Relaxed surfaces of BaSr5Fe2Ga2O12 (Amm2)

Miller indices refer to the conventional cell with roughly a = 5.5 Å, b = 5.5 Å, c = 20.4 Å. A slab's termination, or an adsorbate's site, needn't be the most stable one. Unless it was free, the lattice is the bulk crystal's, which may come from another functional.

A (001) slab (2 Ba, 4 Fe, 4 Ga, 24 O and 10 Sr atoms), relaxed in r2SCAN+U:
44
Lattice="7.8017 0 0 0.0001 7.8017 0 0 0 23.8932" pbc="T T F"
O 0 0 7.899
O 3.901 0 7.92
O 0 3.901 7.92
O 3.901 3.901 7.899
Sr 5.851 1.95 8.238
Sr 1.951 5.851 8.238
Sr 1.95 1.951 8.263
Sr 5.851 5.851 8.263
Ga 0 0 9.748
Ga 3.901 3.901 9.748
Fe 3.901 0 9.775
Fe 0 3.901 9.775
O 1.933 0.028 10.137
O 0.028 1.933 10.138
O 3.873 1.968 10.138
O 1.968 3.873 10.137
O 5.834 3.929 10.137
O 3.929 5.834 10.138
O 7.774 5.869 10.138
O 5.869 7.774 10.137
Sr 1.951 1.95 11.947
Ba 5.851 1.951 11.947
Ba 1.95 5.851 11.947
Sr 5.851 5.851 11.947
O 1.968 0.028 13.757
O 3.873 1.933 13.756
O 0.028 1.968 13.756
O 1.933 3.873 13.757
O 5.869 3.929 13.757
O 7.774 5.834 13.756
O 3.929 5.869 13.756
O 5.834 7.774 13.757
Fe 0 0 14.119
Ga 3.901 0 14.146
Ga 0 3.901 14.146
Fe 3.901 3.901 14.119
Sr 1.95 1.95 15.631
Sr 5.851 5.851 15.631
Sr 5.851 1.951 15.656
Sr 1.95 5.851 15.656
O 0 0 15.973
O 3.901 0 15.995
O 0 3.901 15.995
O 3.901 3.901 15.973

A (111) slab (4 Ba, 8 Fe, 8 Ga, 48 O and 20 Sr atoms), relaxed in r2SCAN+U with the first 36 atoms held:
88
Lattice="7.8017 0 0 1.9504 10.406 0 0 0 30.5053" pbc="T T F"
O 3.901 8.26 12.18
O 7.802 8.264 12.18
Sr 1.95 0.27 12.641
Sr 5.851 0.271 12.641
O 7.775 2.147 13.017
O 3.928 2.154 12.981
Ba 1.95 3.926 13.338
Sr 5.851 3.92 13.337
O 3.93 5.693 13.693
O 7.773 5.699 13.659
Sr 1.95 7.596 14.038
Sr 5.851 7.559 14.031
O 1.95 9.989 14.495
O 5.851 9.995 14.496
Fe 3.901 1.428 14.847
Ga 7.802 1.414 14.844
O 1.932 1.78 14.942
O 5.87 1.79 14.889
O 1.968 5.325 15.62
O 5.834 5.336 15.563
Ga 3.901 5.704 15.663
Fe 7.802 5.686 15.66
O 3.901 7.532 16.012
O 7.802 7.528 16.011
Sr 3.901 9.946 16.472
Sr 7.802 9.945 16.472
O 3.874 1.416 16.849
O 7.829 1.423 16.813
Sr 1.951 3.189 17.169
Ba 5.851 3.195 17.17
O 3.872 4.968 17.49
O 7.831 4.961 17.525
Sr 1.951 6.827 17.863
Sr 5.851 6.865 17.87
O 1.951 9.264 18.328
O 5.851 9.258 18.327
O 2.004 6.838 7.834
O 5.797 6.94 7.828
Fe 7.822 7.284 8.131
Ga 3.884 7.303 8.179
O 7.825 9.007 8.726
O 3.879 9.03 8.764
Sr 1.951 1.011 8.998
Sr 5.85 0.977 9.037
O 3.869 2.739 9.118
O 7.834 2.737 9.097
Ba 5.842 4.619 9.224
Sr 1.959 4.693 9.428
O 3.869 6.31 9.827
O 7.834 6.342 9.802
Sr 1.951 8.358 10.281
Sr 5.851 8.373 10.252
O 3.923 0.352 10.735
O 7.779 0.364 10.739
Ga 3.904 2.218 11.001
Fe 7.798 2.24 11.007
O 1.967 2.583 11.053
O 5.834 2.614 11.088
O 5.882 6.009 11.712
O 1.92 6.052 11.697
Fe 3.914 6.396 11.819
Ga 7.792 6.417 11.82
Ga 3.89 0.701 18.687
Fe 7.816 0.718 18.688
O 1.983 1.109 18.797
O 5.818 1.062 18.808
O 1.934 4.51 19.419
O 5.867 4.527 19.454
Fe 3.898 4.88 19.504
Ga 7.804 4.896 19.504
O 3.892 6.757 19.782
O 7.809 6.761 19.762
Sr 7.799 9.153 20.222
Sr 3.905 9.164 20.262
O 3.93 0.767 20.706
O 7.771 0.814 20.679
Sr 5.857 2.417 21.075
Ba 1.944 2.505 21.288
O 3.941 4.374 21.409
O 7.765 4.378 21.389
Sr 5.859 6.084 21.508
Sr 1.939 6.162 21.471
O 1.93 8.505 21.744
O 5.872 8.508 21.786
Ga 1.933 10.232 22.329
Fe 5.876 10.23 22.379
O 1.893 0.181 22.679
O 5.906 0.282 22.676

A (113) slab (4 Ba, 8 Fe, 8 Ga, 48 O and 20 Sr atoms), relaxed in r2SCAN+U with the first 44 atoms held:
88
Lattice="7.8017 0 0 1.9505 11.7779 0 0 0 30.9027" pbc="T T F"
Sr 1.951 6.053 12.22
Sr 5.851 6.053 12.22
O 5.823 0.998 12.846
O 1.979 1.015 12.877
O 1.969 8.669 12.939
O 5.833 8.696 12.986
Ga 3.901 8.355 13.15
Fe 7.802 8.368 13.142
O 1.951 3.921 13.441
O 5.851 3.918 13.443
Ba 1.951 11.221 13.757
Sr 5.851 11.215 13.76
O 3.901 6.737 14.076
O 7.802 6.743 14.073
Ga 1.951 2.305 14.366
Fe 5.851 2.29 14.374
O 3.883 1.961 14.529
O 7.819 1.99 14.579
O 3.928 9.643 14.639
O 7.775 9.661 14.671
Sr 3.901 4.623 15.286
Sr 7.802 4.59 15.305
Sr 1.951 7.991 15.606
Sr 5.851 7.991 15.605
O 1.922 2.936 16.232
O 5.88 2.953 16.262
O 5.87 10.607 16.324
O 1.932 10.634 16.371
Fe 3.901 10.306 16.528
Ga 7.802 10.293 16.535
O 1.951 5.855 16.828
O 5.851 5.859 16.826
Ba 3.901 1.381 17.142
Sr 7.802 1.375 17.145
O 3.901 8.681 17.458
O 7.802 8.675 17.461
Fe 1.951 4.228 17.76
Ga 5.851 4.243 17.751
O 7.784 3.899 17.915
O 3.919 3.928 17.965
O 7.829 11.581 18.024
O 3.874 11.599 18.056
Sr 3.901 6.528 18.69
Sr 7.802 6.561 18.672
O 7.803 5.293 8.138
Sr 1.832 4.143 9.046
Sr 5.973 4.12 9.033
O 2.091 6.67 9.437
O 5.742 6.693 9.409
Ga 7.763 6.378 9.647
Fe 3.926 6.505 9.829
O 1.726 2.171 10.293
O 6.048 2.18 10.294
Ba 5.884 9.408 10.349
Sr 1.953 9.017 10.431
O 3.923 4.721 10.455
O 8.175 10.636 10.748
O 7.785 4.886 10.842
O 3.901 0.298 10.948
Fe 2.065 0.497 11.008
Ga 5.72 0.541 10.975
O 3.617 10.507 11.008
O 7.786 7.621 11.141
O 3.917 7.557 11.379
Sr 3.886 2.725 11.914
Sr 7.806 2.788 11.969
Sr 1.932 9.866 18.932
Sr 5.865 9.825 18.983
O 5.871 4.953 19.543
O 7.802 0.614 19.818
O 1.936 5.017 19.757
Ga 1.802 0.302 19.9
Fe 5.99 0.305 19.945
O 2.32 1.994 20.034
O 1.962 7.759 20.071
O 5.863 7.792 20.347
O 5.538 1.983 20.42
Sr 3.891 3.576 20.507
Ba 7.833 3.189 20.59
O 4.052 10.449 20.62
O 7.7 10.367 20.592
Fe 5.877 6.051 21.061
Ga 1.914 6.251 21.252
O 4.046 5.929 21.477
O 7.695 5.919 21.498
Sr 3.812 8.451 21.825
Sr 7.869 8.452 21.888
O 1.955 7.348 22.755
